Relaxed structures: amorphous SiO2/HfO2 with an oxide layer of 75% Te and 25% Ti

Each slab has the added oxide between SiO2 below and HfO2 above. Learned potentials melted, quenched and relaxed it. DFT then relaxed only its middle, for up to 12 steps.

A slab (Hf24O112Si24Te6Ti2), relaxed in r2SCAN:
168
Lattice="10.5 0 0 0 10.5 0 0 0 30" pbc="T T F"
O 3.696 0.195 5.376
O 1.957 2.213 5.414
O 0.95 10.071 5.463
O 6.264 9.827 5.577
O 7.103 7.134 5.75
Si 2.177 0.62 5.837
O 6.562 4.452 5.844
O 9.173 5.46 5.84
O 8.821 9.131 5.759
O 1.336 4.87 5.93
O 0.394 7.495 6.091
Si 5.102 0.3 6.233
O 3.919 3.954 6.189
Si 7.304 8.705 6.205
Si 10.387 9.056 6.247
Si 2.313 3.588 6.28
Si 7.601 5.665 6.287
O 5.554 1.892 6.353
Si 0.138 5.901 6.441
Si 5.445 3.518 6.647
O 2.238 0.575 7.445
O 4.855 10.169 7.717
O 2.057 3.175 7.828
O 6.982 8.707 7.818
O 10.259 9.547 7.79
O 7.612 5.646 7.909
O 0.058 5.784 8.056
O 5.776 3.847 8.237
Si 1.889 1.726 8.512
O 4.657 7.613 8.622
Si 5.565 8.991 8.583
O 0.335 1.472 8.909
Si 6.919 4.729 9.041
O 3.074 5.615 8.981
Si 1.404 5.824 9.118
Si 10.296 10.442 9.118
O 3.003 1.709 9.632
O 1.411 7.362 9.566
Si 4.399 6.379 9.662
O 5.848 5.644 9.872
O 7.83 3.833 10.024
O 1.07 9.882 9.977
O 5.651 9.693 10.075
O 9.005 10.104 10.077
O 1.008 4.762 10.271
O 6.818 1.485 10.747
Si 1.16 8.458 10.697
Si 5.718 0.366 11.226
Si 2.999 1.977 11.2
Si 7.787 2.702 11.214
O 4.129 6.849 11.194
O 10.216 8.108 11.356
O 9.33 2.246 11.536
Si 9.047 9.215 11.472
O 4.302 1.126 11.648
O 3.049 3.567 11.574
O 1.512 1.521 11.735
Si 1.733 4.542 11.713
O 2.291 8.512 11.819
O 7.744 8.341 11.871
Si 0.204 2.249 12.416
O 2.035 5.941 12.403
Si 3.08 7.202 12.397
O 7.157 3.328 12.573
O 0.624 3.804 12.629
O 6.167 10.242 12.64
O 9.467 10.238 12.665
Te 6.643 8.512 13.471
O 0.139 1.631 13.909
O 3.571 7.494 13.855
Si 7.485 3.053 14.147
Te 9.268 5.862 14.114
O 7.592 6.675 14.171
O 8.052 1.513 14.295
Te 2.754 0.604 14.391
Te 9.404 0.208 14.513
O 8.669 4.11 14.534
O 1.533 9.691 14.497
O 7.855 9.348 14.626
O 4.067 9.912 14.915
O 6.186 3.028 15.096
Ti 2.845 8.404 15.565
O 9.973 6.213 15.787
O 2.454 6.404 16.043
O 2.552 1.355 16.139
O 4.591 7.892 16.433
Te 6.536 1.903 16.79
Te 4.172 6.08 16.806
O 1.828 8.773 16.95
O 7.96 3.074 17.051
O 1.39 4.076 17.11
O 4.674 2.584 17.247
Ti 0.701 5.644 17.236
Si 3.599 1.27 17.398
O 4.488 10.481 17.595
O 1.635 6.497 18.561
O 4.157 6.674 18.582
O 2.738 1.63 18.735
O 10.057 4.747 18.651
O 9.959 9.913 18.733
O 6.56 2.086 18.84
O 9.826 7.387 18.767
O 6.684 7.469 18.836
O 6.77 9.958 18.752
O 10.045 2.225 18.926
O 6.498 4.625 18.876
Hf 4.995 8.804 18.912
O 3.143 4.294 19.009
Hf 1.101 8.616 18.955
Hf 8.351 3.496 19.114
Hf 1.261 3.384 19.167
Hf 8.316 8.715 19.278
O 3.017 9.162 19.307
Hf 4.909 3.501 19.404
Hf 3.01 6.023 20.306
Hf 10.094 6.074 20.345
Hf 6.613 0.729 20.405
Hf 10.048 0.785 20.353
Hf 6.515 6.12 20.352
Hf 2.976 0.434 20.48
O 8.351 4.966 20.524
O 4.91 10.135 20.512
O 1.247 4.808 20.622
O 1.156 10.063 20.564
O 8.338 10.146 20.745
O 1.361 2.082 20.811
O 4.789 2.115 20.814
O 8.239 2.22 20.771
O 4.807 4.944 20.776
O 1.287 7.42 20.797
O 4.812 7.484 20.769
O 8.31 7.449 20.865
O 3.043 1.024 22.481
O 6.547 1.024 22.481
O 10.046 1.024 22.482
O 3.05 6.275 22.481
O 6.552 6.274 22.478
O 10.047 6.273 22.48
O 3.051 3.551 22.681
O 6.553 3.553 22.678
O 10.05 3.552 22.68
O 3.05 8.803 22.676
O 6.549 8.802 22.673
O 10.05 8.802 22.676
Hf 1.299 2.44 22.967
Hf 4.803 2.442 22.966
Hf 8.3 2.439 22.967
Hf 1.3 7.691 22.963
Hf 4.799 7.69 22.961
Hf 8.3 7.69 22.96
Hf 3.051 5.026 24.068
Hf 6.553 5.029 24.066
Hf 10.05 5.026 24.067
Hf 3.049 10.277 24.066
Hf 6.548 10.274 24.065
Hf 10.048 10.276 24.066
O 1.297 1.071 24.44
O 4.797 1.072 24.438
O 8.298 1.073 24.442
O 1.301 6.321 24.436
O 4.803 6.322 24.435
O 8.3 6.325 24.439
O 1.3 3.88 24.495
O 4.804 3.882 24.492
O 8.301 3.883 24.492
O 1.299 9.131 24.488
O 4.8 9.13 24.489
O 8.297 9.131 24.485

A slab (Hf24O112Si24Te6Ti2), relaxed in r2SCAN:
168
Lattice="10.5 0 0 0 10.5 0 0 0 30" pbc="T T F"
O 8.274 3.358 5.387
O 6.327 1.685 5.468
O 5.627 4.313 5.703
O 10.084 5.055 5.796
O 4.597 10.316 5.829
O 1.891 0.118 5.927
Si 6.782 3.162 5.959
O 0.167 2.249 6.102
Si 9.652 3.538 6.243
O 1.067 7.062 6.249
O 9.786 10.264 6.228
O 9.02 7.674 6.269
O 7.184 9.766 6.331
Si 5.993 0.391 6.396
O 3.303 5.57 6.544
O 3.271 8.268 6.468
Si 3.222 9.884 6.549
Si 0.534 0.724 6.631
Si 10.114 6.482 6.607
Si 8.67 9.215 6.759
Si 4.653 4.762 6.968
Si 2.508 6.942 6.961
O 6.888 3.154 7.587
O 4.352 3.371 7.805
O 9.363 3.619 7.826
O 5.704 0.952 7.92
O 5.41 5.811 7.934
O 3.261 10.345 8.101
O 9.987 6.098 8.199
O 0.81 0.624 8.26
Si 5.638 2.513 8.393
O 8.748 9.251 8.381
O 2.224 7.022 8.553
Si 9.175 4.836 8.865
O 6.569 7.898 8.879
O 7.698 5.417 9.129
Si 6.348 6.304 9.134
Si 2.168 0.381 9.15
Si 7.844 8.702 9.642
O 2.44 1.726 9.988
O 5.64 2.722 9.977
Si 2.119 7.809 9.983
O 1.841 9.437 9.963
O 10.034 4.447 10.14
O 5.628 5.928 10.512
O 7.378 9.959 10.584
O 0.998 6.852 10.668
O 8.602 7.652 10.678
O 3.421 7.64 10.932
Si 0.553 5.333 11.047
O 1.854 4.335 11.131
Si 2.211 2.728 11.291
Si 5.282 2.623 11.553
O 3.705 2.668 11.937
O 5.4 9.026 11.882
O 5.914 1.214 12.029
Si 5.974 5.582 12.047
Si 6.53 10.194 11.973
O 0.974 2.157 12.133
Si 8.833 6.861 12.121
O 10.012 5.716 12.237
O 5.86 3.968 12.3
Si 4.28 7.929 12.255
O 7.458 6.044 12.431
O 4.912 6.534 12.841
O 9.166 7.844 13.335
O 1.894 0.219 13.426
O 7.328 10.006 13.366
O 3.45 8.582 13.473
Te 0.421 1.346 13.865
Si 2.477 9.497 14.35
O 1.335 2.886 14.631
O 0.556 5.61 14.942
O 1.239 8.595 14.895
Te 6.796 8.79 14.91
O 3.174 4.76 15.106
Hf 10.01 7.394 15.128
Te 4.468 3.293 15.415
O 5.764 10.234 15.583
O 0.394 0.489 15.673
O 8.518 9.003 15.673
O 3.112 10.171 15.69
O 8.416 6.252 15.814
Te 1.476 4.324 15.912
O 5.881 4.227 16.034
Te 8.865 0.563 16.808
O 3.371 2.924 16.928
Te 8.188 4.773 16.917
O 6.048 8.211 16.917
O 0.172 7.74 16.969
Hf 1.372 9.548 16.968
Ti 4.617 9.559 17.058
O 3.128 8.379 17.256
O 9.753 2.225 17.4
O 9.998 9.998 17.856
O 9.537 5.221 18.248
O 4.535 0.533 18.268
O 7.114 5.52 18.266
O 7.733 0.385 18.366
O 1.851 0.623 18.38
O 4.646 6.203 18.733
O 1.522 6.182 18.758
Hf 3.179 2.161 18.863
Hf 6.404 7.446 18.859
Hf 10.249 7.455 18.941
O 5.194 3.059 19.029
O 1.307 3.234 18.967
O 8.321 8.119 18.974
O 1.369 8.714 18.99
O 4.833 8.734 18.98
O 8.057 3.066 19.142
Ti 10.082 2.504 19.184
Hf 3.095 7.474 19.204
Si 6.597 2.547 19.702
Hf 8.352 9.958 20.099
O 10.084 0.98 20.153
Hf 8.333 5.05 20.231
Hf 1.377 4.902 20.288
Hf 4.813 4.964 20.301
Hf 1.392 10.284 20.26
Hf 4.847 10.272 20.293
O 6.509 1.1 20.409
O 3.161 0.967 20.542
O 6.612 6.202 20.532
O 10.03 6.179 20.52
O 3.159 3.634 20.581
O 10.028 3.699 20.726
O 3.101 6.114 20.744
O 6.607 9.006 20.682
O 10.099 8.971 20.684
O 3.1 8.935 20.759
O 6.584 3.725 20.864
O 1.346 4.837 22.408
O 4.847 4.841 22.409
O 8.338 4.841 22.41
O 1.346 10.086 22.403
O 4.847 10.089 22.405
O 8.337 10.09 22.404
O 1.349 2.31 22.599
O 4.851 2.313 22.605
O 8.348 2.314 22.602
O 1.348 7.56 22.601
O 4.848 7.562 22.605
O 8.347 7.563 22.603
Hf 3.099 3.426 22.89
Hf 6.598 3.43 22.893
Hf 10.099 3.426 22.891
Hf 3.1 8.675 22.888
Hf 6.598 8.68 22.89
Hf 10.099 8.674 22.887
Hf 1.349 0.838 23.986
Hf 4.849 0.84 23.99
Hf 8.347 0.841 23.989
Hf 1.348 6.089 23.991
Hf 4.849 6.09 23.994
Hf 8.347 6.091 23.994
O 3.098 1.985 24.416
O 6.6 1.987 24.417
O 10.1 1.986 24.415
O 3.098 4.795 24.364
O 6.596 4.797 24.372
O 10.097 4.795 24.362
O 3.098 7.237 24.418
O 6.6 7.239 24.419
O 10.099 7.237 24.416
O 3.098 10.044 24.359
O 6.597 10.046 24.366
O 10.096 10.045 24.356

A slab (Hf24O112Si24Te6Ti2), relaxed in r2SCAN:
168
Lattice="10.5 0 0 0 10.5 0 0 0 30" pbc="T T F"
O 10.432 10.447 5.164
O 2.629 0.649 5.265
O 0.204 5.222 5.262
O 7.85 9.579 5.287
O 0.784 2.546 5.442
O 2.8 4.302 5.382
O 5.471 4.987 5.494
O 8.093 5.905 5.453
O 6.049 7.687 5.646
O 9.876 7.841 5.615
Si 1.084 0.961 5.746
O 5.212 10.276 5.661
Si 1.238 4.073 5.843
Si 9.383 9.387 5.857
O 4.524 2.376 5.977
Si 6.55 6.152 5.96
Si 9.622 6.257 5.963
Si 6.425 9.243 6.045
Si 4.026 0.804 6.133
Si 4.257 4.004 6.077
O 1.032 0.646 7.333
O 1.184 4.244 7.455
O 9.28 9.691 7.462
O 4.113 4.438 7.634
O 6.723 6.075 7.555
O 9.85 6.064 7.581
O 6.734 9.429 7.647
O 3.598 0.367 7.667
Si 8.024 10.09 8.411
Si 2.177 0.593 8.456
O 7.815 1.216 8.501
Si 0.467 5.274 8.475
O 5.628 2.714 8.781
Si 4.724 4.01 9.075
Si 6.386 6.464 9.077
O 1.608 6.11 9.318
O 1.752 9.713 9.278
O 2.036 1.83 9.455
Si 7.024 2.254 9.474
O 10.321 4.262 9.53
O 7.839 6.827 9.601
O 5.474 7.698 9.615
O 5.66 5.159 9.693
O 10.155 7.821 9.812
O 7.901 3.557 9.857
O 8.098 9.653 9.947
O 3.681 3.601 10.237
Si 0.784 8.935 10.303
Si 9.209 4.105 10.663
Si 8.973 7.057 10.671
Si 2.804 2.349 10.783
Si 2.1 6.472 10.846
O 6.61 1.518 10.853
O 3.685 6.515 11.008
Si 4.877 7.599 11.143
O 10.411 10.013 11.177
O 3.613 1.063 11.33
O 9.119 5.598 11.347
O 1.665 7.992 11.265
Si 8.839 9.659 11.383
O 4.338 9.062 11.556
O 9.574 3.081 11.825
O 1.456 5.471 11.932
O 8.694 8.111 11.893
O 1.905 2.892 11.993
O 5.981 7.043 12.196
Si 6.86 1.125 12.388
Si 4.114 10.429 12.364
O 8.117 0.092 12.453
Si 1.944 4.252 12.9
O 5.523 0.452 12.966
O 3.544 4.592 13.159
O 7.248 2.339 13.356
Ti 9.034 2.855 13.584
O 3.064 10.279 13.607
Te 6.761 7.199 14.043
Te 4.953 3.966 14.231
O 1.134 4.155 14.245
Te 0.398 7.926 14.347
O 5.687 8.551 14.547
O 10.035 1.781 14.606
O 8.944 4.24 14.628
O 5.619 5.706 14.643
O 2.204 8.04 14.84
O 10.183 9.467 15.082
Te 3.402 9.64 15.41
O 10.365 6.669 15.637
O 4.239 0.968 15.778
O 4.025 3.854 15.791
Hf 0.002 3.77 15.959
Te 6.501 0.558 16.106
Hf 10.245 0.684 16.332
O 7.449 7.098 16.327
O 1.919 10.259 16.425
O 1.36 2.352 16.454
O 6.522 2.335 16.696
O 8.313 10.477 16.755
O 9.293 2.494 17.001
Hf 3.21 2.39 17.056
O 7.902 4.918 17.309
Hf 9.284 6.497 17.34
Te 6.247 6.016 17.528
O 0.173 4.87 17.632
O 5.923 10.265 17.713
O 9.116 8.29 18.142
O 0.327 0.492 18.314
O 1.181 8.075 18.308
Hf 7.617 3.008 18.377
O 3.379 3.831 18.373
O 3.318 1.009 18.52
Hf 2.06 9.794 18.596
O 6.435 7.538 18.784
Hf 7.721 9.633 18.752
O 8.11 1.093 19.111
O 6.336 4.737 19.066
O 5.845 2.396 19.403
O 9.362 6.161 19.451
O 3.801 9.249 19.58
O 9.109 3.227 19.738
Hf 0.206 4.526 19.739
O 4.219 6.266 19.754
Hf 10.411 7.929 19.838
Hf 4.53 4.102 19.947
Hf 4.726 0.917 20.021
Hf 9.969 1.201 19.977
Ti 4.914 7.843 19.953
O 1.002 2.641 20.314
O 1.233 6.173 20.343
O 9.118 9.607 20.277
O 6.262 9.734 20.34
O 1.216 9.678 20.41
O 3.765 2.467 20.82
O 5.387 7.732 21.797
O 0.069 4.472 21.946
O 5.3 4.687 21.895
O 0.019 0.87 22.002
O 0.063 7.824 22.017
O 5.407 0.905 22.116
O 2.673 4.408 22.119
O 2.595 7.87 22.059
O 2.612 0.752 22.205
Hf 1.772 2.616 22.346
O 7.867 4.109 22.409
Hf 1.566 6.071 22.365
Hf 1.484 9.567 22.429
Hf 6.599 9.565 22.352
Hf 6.808 5.935 22.536
O 7.843 7.961 22.579
O 7.918 0.477 23.004
Hf 6.72 2.414 23.494
Hf 4.082 7.843 23.474
Hf 9.446 4.294 23.593
Hf 4.202 4.544 23.628
Hf 9.504 7.636 23.63
Hf 4.134 0.657 23.726
Hf 9.679 0.957 23.725
O 3.358 2.621 23.797
O 0.443 2.62 23.872
O 0.252 6.047 23.934
O 5.431 6.373 23.91
O 5.377 9.38 23.922
O 2.939 6.161 23.963
O 2.828 9.504 24.035
O 8.312 5.987 24.053
O 10.351 9.531 24.078
O 8.53 2.567 24.434
O 5.89 3.9 24.414
O 5.66 1.347 24.734

A slab (Hf24O112Si24Te6Ti2), relaxed in r2SCAN:
168
Lattice="10.5 0 0 0 10.5 0 0 0 30" pbc="T T F"
O 8.019 7.15 5.315
O 6.321 9.27 5.421
O 5.318 6.712 5.567
O 4.869 4.063 5.708
O 8.17 0.663 5.771
O 5.598 1.404 5.942
Si 6.573 7.713 5.893
O 0.346 6.641 5.963
O 3.066 2.214 6.12
Si 6.651 0.181 6.207
O 2.818 5.676 6.214
Si 4.449 5.534 6.308
O 0.367 1.914 6.359
Si 4.62 2.615 6.44
Si 9.285 6.987 6.354
O 8.524 3.012 6.54
Si 9.27 1.555 6.636
O 1.88 10.378 6.686
Si 1.857 1.486 6.918
Si 1.638 6.504 6.964
O 9.398 8.479 7.006
O 8.886 5.684 7.236
O 2.342 7.92 7.284
O 6.735 7.722 7.513
Si 8.494 4.187 7.652
O 6.513 10.289 7.805
O 4.791 5.529 7.903
Si 1.972 9.331 7.919
O 9.37 0.597 7.959
O 4.869 2.918 8.042
Si 9.541 9.507 8.262
O 7.057 4.287 8.353
O 1.124 5.967 8.431
O 2.27 1.735 8.505
Si 6.81 8.898 8.623
O 9.59 3.572 8.68
Si 5.484 4.293 8.697
O 0.569 9.319 8.755
O 3.149 9.835 8.911
O 8.332 9.058 9.249
Si 2.925 0.787 9.624
O 5.85 8.551 9.852
Si 1.079 5.95 10.07
O 4.308 1.342 10.238
Si 9.491 3.841 10.302
O 5.374 4.314 10.29
O 10.12 5.344 10.475
O 1.313 7.463 10.68
O 1.868 0.631 10.823
O 7.955 3.686 10.819
O 2.173 5.038 10.905
O 10.334 2.786 11.186
O 3.708 8.383 11.323
Si 6.461 3.856 11.418
Si 5.292 8.708 11.366
Si 4.883 1.17 11.749
O 8.228 7.152 11.668
O 5.631 10.232 11.835
Si 2.271 7.977 11.928
O 5.883 2.439 12.037
Te 9.428 8.594 12.237
Si 2.09 0.462 12.418
O 5.846 7.626 12.417
O 6.559 5.089 12.456
Si 2.21 5.066 12.566
O 3.598 1.001 12.746
Si 7.105 6.631 12.731
O 1.803 9.358 12.689
Si 0.154 2.747 12.796
O 2.271 6.682 12.921
O 8.307 9.84 12.977
O 1.008 1.408 13.132
O 0.978 4.133 13.085
O 3.553 4.508 13.305
O 9.275 2.629 13.647
O 10.064 7.592 13.661
O 7.57 6.674 14.239
Te 7.98 1.292 14.325
Te 4.659 5.592 14.524
Ti 9.291 6.658 15.206
O 5.376 4.154 15.395
O 9.033 0.339 15.493
O 0.38 5.78 15.622
O 3.474 6.22 15.81
O 2.76 0.998 15.873
O 7.534 2.288 15.905
O 1.496 9.059 16.067
O 8.367 5.133 16.262
O 9.268 7.876 16.427
Te 3.109 9.801 16.567
O 10.282 2.768 16.837
O 2.279 3.681 16.795
Hf 1.907 5.586 16.903
Ti 8.939 1.442 17.205
Hf 6.391 3.741 17.154
Hf 1.61 1.926 17.37
O 0.017 0.42 17.587
Te 9.602 4.604 17.593
Hf 0.033 8.861 17.684
O 5.389 2.383 18.008
O 1.344 7.299 17.967
O 8.262 3.344 18.206
O 2.505 10.487 18.224
O 5.699 5.161 18.296
O 8.119 0.788 18.587
O 8.803 8.749 18.904
O 1.932 5.191 18.968
O 8.729 5.706 18.993
O 5.245 10.422 19.11
Te 7.167 7.423 19.212
O 1.751 2.13 19.358
O 5.177 7.389 19.633
O 0.641 8.982 19.664
Hf 5.288 1.852 19.92
Hf 1.694 7.167 20.019
Hf 5.08 5.16 20.221
Hf 1.758 0.07 20.258
O 3.903 3.488 20.274
O 10.268 3.65 20.308
Hf 8.556 10.285 20.292
O 6.567 3.534 20.396
Hf 1.793 3.927 20.445
Hf 8.43 4.337 20.476
O 2.971 8.78 20.479
O 7.065 8.745 20.628
Hf 4.911 9.243 20.555
O 7.057 6.074 20.774
O 10.358 0.693 20.851
O 3.625 0.826 20.892
O 6.949 0.928 20.904
O 3.304 6.042 20.897
O 0.193 6.326 20.911
O 1.702 4.877 22.487
O 5.197 4.879 22.489
O 8.707 4.881 22.489
O 1.697 10.128 22.482
O 5.207 10.129 22.483
O 8.702 10.131 22.482
O 1.706 2.156 22.67
O 5.2 2.157 22.675
O 8.703 2.156 22.675
O 1.703 7.403 22.68
O 5.202 7.405 22.677
O 8.7 7.405 22.678
Hf 3.452 1.039 22.961
Hf 6.952 1.04 22.963
Hf 10.454 1.037 22.962
Hf 3.452 6.286 22.972
Hf 6.951 6.289 22.969
Hf 10.451 6.287 22.972
Hf 1.704 3.621 24.068
Hf 5.201 3.622 24.07
Hf 8.705 3.622 24.068
Hf 1.702 8.872 24.066
Hf 5.203 8.873 24.066
Hf 8.702 8.876 24.067
O 3.448 4.912 24.446
O 6.952 4.915 24.44
O 10.456 4.915 24.446
O 3.45 10.163 24.429
O 6.954 10.168 24.438
O 10.451 10.166 24.437
O 3.452 2.469 24.495
O 6.952 2.475 24.491
O 10.456 2.472 24.488
O 3.454 7.723 24.498
O 6.95 7.726 24.495
O 10.45 7.725 24.495

A slab (Hf24O112Si24Te6Ti2), relaxed in r2SCAN:
168
Lattice="10.5 0 0 0 10.5 0 0 0 30" pbc="T T F"
O 5.676 0.878 5.253
O 5.989 3.707 5.386
O 4.788 8.552 5.469
O 7.83 5.786 5.661
O 5.156 6.067 6.016
Si 5.959 2.256 6.136
O -0.001 6.681 6.108
O 2.629 6.923 6.148
Si 5.198 10.013 6.072
Si 6.423 5.077 6.162
Si 4.192 7.309 6.375
O 2.158 2.069 6.53
O 1.403 4.589 6.525
Si 8.938 6.659 6.516
O 8.448 8.192 6.509
O 8.978 0.225 6.744
O 3.774 10.405 6.742
O 7.445 2.252 6.759
Si 1.363 6.176 6.848
O 10.113 2.678 7.051
O 6.44 9.789 7.094
O 4.737 2.256 7.236
Si 1.163 3.161 7.212
Si 3.377 1.341 7.325
Si 8.029 9.513 7.301
Si 8.837 1.728 7.356
O 6.666 4.734 7.756
O 8.926 6.031 8.026
O 4.245 7.67 7.973
O 1.363 6.406 8.476
O 6.693 7.176 8.597
Si 7.486 5.762 8.71
O 2.813 1.052 8.823
O 1.645 3.34 8.767
O 8.263 9.516 8.912
O 8.643 1.626 8.964
Si 5.213 7.354 9.213
Si 2.576 2.372 9.732
Si 8.771 0.259 9.806
Si 0.643 6.333 9.956
O 5.256 8.732 10.059
O 10.379 0.133 10.163
O 3.985 3.009 10.226
O 10.327 4.921 10.235
O 7.611 5.299 10.199
O 4.807 6.183 10.282
O 5.279 0.765 10.549
O 10.235 7.578 10.478
O 6.589 3.037 10.904
O 1.877 6.273 11.024
O 1.879 1.788 11.063
Si 5.172 2.28 11.093
O 7.995 0.42 11.189
Si 5.088 9.808 11.216
Si 0.417 1.174 11.316
O 9.962 2.46 11.349
Si 7.237 4.401 11.466
Si 10.086 4.049 11.582
Si 4.748 5.9 11.909
O 3.784 9.656 12.141
Te 0.183 8.721 12.228
O 8.639 4.356 12.287
O 3.523 4.927 12.372
O 6.132 5.159 12.358
Si 2.005 5.488 12.442
O 8.812 8.842 12.442
O 6.248 9.552 12.428
O 0.369 0.225 12.631
O 0.853 4.335 12.553
Si 7.794 10.193 12.635
O 4.883 2.262 12.668
O 4.662 7.207 12.806
O 1.721 6.511 13.637
O 7.944 0.539 13.926
Hf 4.571 8.863 13.858
Si 4.559 1.997 14.216
O 0.114 8.485 14.282
O 2.941 2.362 14.445
O 4.559 0.374 14.521
Te 2.128 0.665 14.828
Te 7.418 6.71 14.807
O 2.84 8.559 14.93
O 6.119 8.096 15.045
O 5.469 2.884 15.186
Te 1.329 7.503 15.345
O 0.519 1.242 15.732
O 7.029 5.266 15.876
Te 8.819 1.886 15.989
O 8.618 7.47 16.04
O 8.39 0.173 16.622
O 2.771 0.631 16.587
O 4.538 5.271 16.609
Ti 5.716 3.894 16.728
O 0.563 8.711 16.928
O 7.45 2.766 17.105
O 4.437 8.361 17.197
Te 5.559 9.85 17.266
Hf 9.023 8.882 17.36
O 9.876 2.382 17.589
Hf 1.14 1.012 17.793
O 4.637 2.784 17.826
Hf 3.989 6.558 17.981
O 6.992 8.847 18.16
O 6.476 4.473 18.716
O 10.137 10.336 18.681
O 2.28 7.152 18.79
O 2.253 10.029 18.828
Hf 8.377 3.517 18.875
O 3.051 4.839 18.853
O 9.504 5.099 18.89
O 5.166 10.304 19.029
O 9.482 7.885 19.072
O 2.106 2.079 19.164
Ti 3.716 3.11 19.302
Hf 0.926 8.537 19.264
O 5.081 6.983 19.602
O 8.761 2.006 20.094
Hf 6.134 8.743 20.2
Hf 3.064 0.362 20.478
Hf 6.143 5.402 20.469
Hf 2.236 5.692 20.546
Hf 9.346 6.219 20.478
Hf 9.399 0.295 20.557
O 4.232 1.9 20.584
O 7.415 7.052 20.562
O 0.73 7.099 20.768
O 7.933 4.497 20.913
O 4.291 4.559 20.941
O 7.801 9.694 20.906
O 0.879 4.451 20.975
O 4.313 9.344 21.036
O 0.832 9.887 20.957
O 2.585 0.394 22.62
O 6.085 0.398 22.62
O 9.578 0.399 22.621
O 2.586 5.644 22.619
O 6.084 5.647 22.619
O 9.577 5.648 22.619
O 2.59 3.118 22.811
O 6.09 3.12 22.816
O 9.589 3.122 22.817
O 2.59 8.368 22.812
O 6.091 8.371 22.817
O 9.588 8.373 22.817
Hf 0.84 4.234 23.103
Hf 4.339 4.235 23.103
Hf 7.838 4.238 23.106
Hf 0.84 9.484 23.104
Hf 4.341 9.485 23.105
Hf 7.838 9.488 23.108
Hf 2.59 1.649 24.203
Hf 6.089 1.65 24.206
Hf 9.588 1.652 24.206
Hf 2.59 6.898 24.202
Hf 6.09 6.898 24.205
Hf 9.588 6.901 24.204
O 0.836 0.355 24.573
O 4.34 0.355 24.576
O 7.835 0.359 24.58
O 0.842 2.796 24.63
O 4.338 2.797 24.63
O 7.841 2.8 24.632
O 0.836 5.605 24.571
O 4.339 5.604 24.575
O 7.834 5.608 24.578
O 0.842 8.046 24.629
O 4.339 8.046 24.631
O 7.841 8.049 24.632
